Relaxed point defects in SrSiO3 (Pm-3m)

Each is one defect in a periodic cell, named by the atoms that it adds and removes. Nearby atoms may have rearranged, and its site needn't be the most stable one. Unless it was free, the lattice is the bulk crystal's, which may come from another functional.

Na in place of one Sr atom (NaO48Si16Sr15, charge +1), loosely relaxed in r2SCAN:
80
Lattice="7.3156 7.3156 0 7.3156 0 -7.3156 0 7.3156 -7.3156" pbc="T T T"
O 8.806 7.696 -12.92
O 7.699 8.805 -12.911
Si 9.36 9.358 -12.847
Si 12.828 12.823 -12.833
O 5.49 5.485 -10.956
Sr 7.301 7.299 -10.954
Sr 10.969 7.314 -10.96
Sr 7.322 10.962 -10.962
Sr 3.647 7.284 -10.932
O 9.212 9.202 -10.95
Sr 11.011 11.009 -10.912
Sr 14.603 10.955 -10.933
O 9.142 7.299 -9.166
O 7.304 9.138 -9.169
O 7.317 1.825 -9.094
O 5.496 3.653 -9.105
O 3.655 5.493 -9.106
Si 5.489 5.487 -9.13
O 7.316 5.484 -9.133
Si 9.14 5.484 -9.132
O 1.826 7.312 -9.093
O 5.488 7.313 -9.134
Si 5.489 9.136 -9.13
O 11.001 9.138 -9.103
Si 12.835 9.103 -9.108
Si 9.161 9.156 -9.148
O 9.142 10.995 -9.106
Si 9.107 12.831 -9.108
Sr 10.974 7.278 -7.353
Sr 7.283 10.968 -7.353
Sr 7.319 3.631 -7.326
Sr 3.67 3.669 -7.336
O 5.489 5.485 -7.281
O 9.148 5.481 -7.313
Sr 3.636 7.315 -7.329
Sr 7.311 7.31 -7.333
O 5.487 9.144 -7.313
O 9.127 9.123 -7.331
O 5.494 1.788 -7.244
O 1.792 5.489 -7.245
Si 5.244 1.754 -5.509
O 5.526 3.564 -5.5
O 9.152 3.7 -5.476
Si 1.759 5.241 -5.507
O 3.566 5.523 -5.499
Si 5.534 5.528 -5.489
O 7.325 5.477 -5.486
Si 9.159 5.524 -5.48
O 10.977 5.488 -5.488
O 5.479 7.32 -5.486
O 9.13 7.308 -5.491
O 12.779 7.317 -5.485
O 3.703 9.148 -5.48
O 7.311 9.125 -5.488
Si 9.094 9.092 -5.482
O 10.885 9.118 -5.487
Si 5.528 9.154 -5.48
O 9.121 10.882 -5.484
O 5.493 10.972 -5.488
O 7.322 12.776 -5.485
O 5.53 1.803 -3.762
O 1.804 5.527 -3.761
O 5.487 5.482 -3.698
Sr 3.673 3.668 -3.642
O 9.148 5.499 -3.649
Sr 7.317 7.316 -3.62
O 5.498 9.145 -3.65
O 9.123 9.117 -3.638
O 3.708 1.829 -1.892
O 1.834 3.705 -1.894
O 5.503 3.656 -1.86
O 3.66 5.499 -1.86
Si 1.818 1.815 -1.806
Si 5.524 5.521 -1.809
O 7.313 5.485 -1.842
O 5.492 7.31 -1.841
O 1.98 1.98 -0.064
Sr 3.72 3.717 -0.066
Na 7.266 7.26 -0.08
O 5.5 5.495 -0.011

Na in place of one Sr atom (NaO105Si35Sr34, charge -1), relaxed in r2SCAN:
175
Lattice="0 -7.3156 -10.9733 7.3156 -10.9733 0 -10.9733 0 7.3156" pbc="T T T"
Na -0.002 -7.314 -10.968
Si 5.52 -16.494 -9.178
Si 1.794 -9.112 -9.178
O 3.658 -16.464 -9.149
O 5.491 -14.631 -9.149
Si 1.826 -12.799 -9.145
O 3.656 -12.803 -9.146
O 1.824 -10.975 -9.148
O -0.001 -9.143 -9.146
O -1.827 -7.316 -9.147
O 1.829 -16.461 -7.314
O 5.491 -16.464 -7.316
Sr -0.007 -14.64 -7.308
Sr 3.665 -14.638 -7.323
O 1.828 -12.804 -7.315
Sr -0.001 -10.968 -7.321
Sr 3.65 -10.967 -7.324
O -1.825 -9.14 -7.317
O 1.824 -9.141 -7.315
Sr -3.652 -7.315 -7.321
Sr 0 -7.316 -7.331
Si -1.862 -16.494 -5.451
O 0.001 -16.464 -5.482
Si 1.825 -16.461 -5.483
O -1.833 -14.631 -5.482
O 1.83 -14.63 -5.485
O 5.488 -14.63 -5.487
O -3.657 -12.799 -5.487
Si -1.831 -12.808 -5.486
O 0.001 -12.803 -5.486
Si 1.83 -12.803 -5.488
O 3.657 -12.801 -5.488
Si 5.487 -12.799 -5.483
O -5.487 -10.972 -5.487
O -1.828 -10.973 -5.487
O 1.828 -10.974 -5.487
Si -5.493 -9.142 -5.487
O -3.658 -9.143 -5.488
Si -1.827 -9.142 -5.495
O 0.001 -9.144 -5.484
Si 1.828 -9.142 -5.492
O 3.658 -9.144 -5.487
O -5.484 -7.315 -5.485
O -1.827 -7.315 -5.484
O 1.829 -7.316 -5.483
O -3.657 -5.486 -5.487
Si -1.826 -5.487 -5.492
O 0.001 -5.488 -5.484
O -1.831 -16.462 -3.657
Sr -3.658 -14.647 -3.658
Sr -0.005 -14.637 -3.657
Sr 3.667 -14.624 -3.651
O -5.485 -12.799 -3.659
O -1.83 -12.8 -3.658
O 1.829 -12.802 -3.658
O 5.49 -12.798 -3.659
Sr -7.322 -10.968 -3.658
Sr -3.658 -10.972 -3.66
Sr 0 -10.974 -3.658
Sr 3.664 -10.973 -3.653
O -9.147 -9.143 -3.657
O -5.484 -9.143 -3.658
O -1.829 -9.144 -3.658
O 1.83 -9.146 -3.657
Sr -7.331 -7.315 -3.657
Sr -3.656 -7.313 -3.658
Sr 0.002 -7.315 -3.656
O -5.483 -5.487 -3.657
O -1.828 -5.485 -3.658
O 1.829 -5.487 -3.656
Sr 0 -3.652 -3.652
Si -9.178 -5.521 -1.861
O -3.658 -16.462 -1.831
O -1.834 -14.633 -1.833
Si -5.487 -12.808 -1.832
O -3.659 -12.8 -1.831
Si -1.832 -12.811 -1.831
O -0.001 -12.803 -1.83
Si 1.834 -12.802 -1.827
O 3.657 -12.798 -1.825
Si 5.52 -12.767 -1.796
O -5.488 -10.973 -1.83
O -1.829 -10.974 -1.829
O 1.826 -10.974 -1.828
O 5.488 -10.973 -1.827
O -7.317 -9.141 -1.833
Si -5.495 -9.142 -1.832
O -3.658 -9.145 -1.829
Si -1.829 -9.144 -1.829
O 0.001 -9.144 -1.829
Si 1.837 -9.146 -1.826
O 3.659 -9.148 -1.824
O -9.147 -7.316 -1.83
O -5.484 -7.315 -1.83
O -1.829 -7.315 -1.829
O 1.83 -7.316 -1.828
O -7.315 -5.491 -1.832
Si -5.492 -5.487 -1.831
O -3.658 -5.486 -1.827
Si -1.826 -5.478 -1.827
O 0.001 -5.489 -1.827
Si 1.829 -5.481 -1.826
O -5.487 -3.658 -1.829
O -1.825 -3.656 -1.825
O 0 -1.827 -1.827
Sr -3.658 -14.637 -0.006
O -5.487 -12.803 -0.001
O -1.83 -12.804 0
O 1.825 -12.802 -0.001
Sr -3.66 -10.974 -0.002
Sr -0.002 -10.975 0.001
Sr 3.673 -10.974 0
O -5.488 -9.143 0
O -1.829 -9.145 0.001
O 1.827 -9.146 0.001
O 5.489 -9.146 0
Sr -7.322 -7.316 -0.005
Sr -3.658 -7.315 0
Sr 0 -7.318 0.002
Sr 3.664 -7.321 0
O -9.149 -5.491 0.002
O -5.487 -5.487 0.001
O -1.828 -5.489 0.001
O 1.827 -5.49 0.001
Sr -7.324 -3.665 -0.007
Sr -3.653 -3.651 -0.001
Sr 0 -3.642 0
O -1.827 -1.827 0
O -3.659 -12.801 1.826
Si -1.832 -12.802 1.835
O -0.001 -12.803 1.829
O -5.487 -10.973 1.825
O -1.831 -10.974 1.827
O 1.826 -10.974 1.828
Si -5.486 -9.147 1.834
O -3.659 -9.145 1.827
Si -1.831 -9.147 1.837
O 0 -9.146 1.83
Si 1.835 -9.147 1.829
O -5.486 -7.315 1.829
O -1.83 -7.316 1.83
O 1.829 -7.317 1.829
Si -9.145 -5.49 1.826
O -7.315 -5.488 1.83
Si -5.488 -5.486 1.83
O -3.658 -5.486 1.828
Si -1.827 -5.481 1.828
O -0.001 -5.49 1.829
O -9.146 -3.659 1.829
O -5.488 -3.659 1.828
O -1.825 -3.658 1.825
Si -5.484 -1.828 1.826
O -3.659 -1.825 1.824
Si -1.796 -1.796 1.794
Sr -3.659 -10.973 3.674
Sr -0.006 -10.974 3.664
O -5.482 -9.148 3.657
O -1.833 -9.149 3.659
Sr -7.308 -7.322 3.667
Sr -3.657 -7.321 3.664
O -5.486 -5.485 3.657
O -1.829 -5.487 3.658
Sr -7.323 -3.651 3.665
Sr -3.651 -3.649 3.651
O -9.149 -1.825 3.658
O -5.487 -1.828 3.656
O -1.831 -10.973 5.489
Si -5.452 -9.178 5.52
O -3.657 -9.146 5.489
O -5.482 -7.314 5.491
O -7.314 -5.486 5.488
Si -5.484 -5.49 5.487
O -9.149 -3.657 5.491
Si -9.179 -1.795 5.521
O -7.316 -1.824 5.491
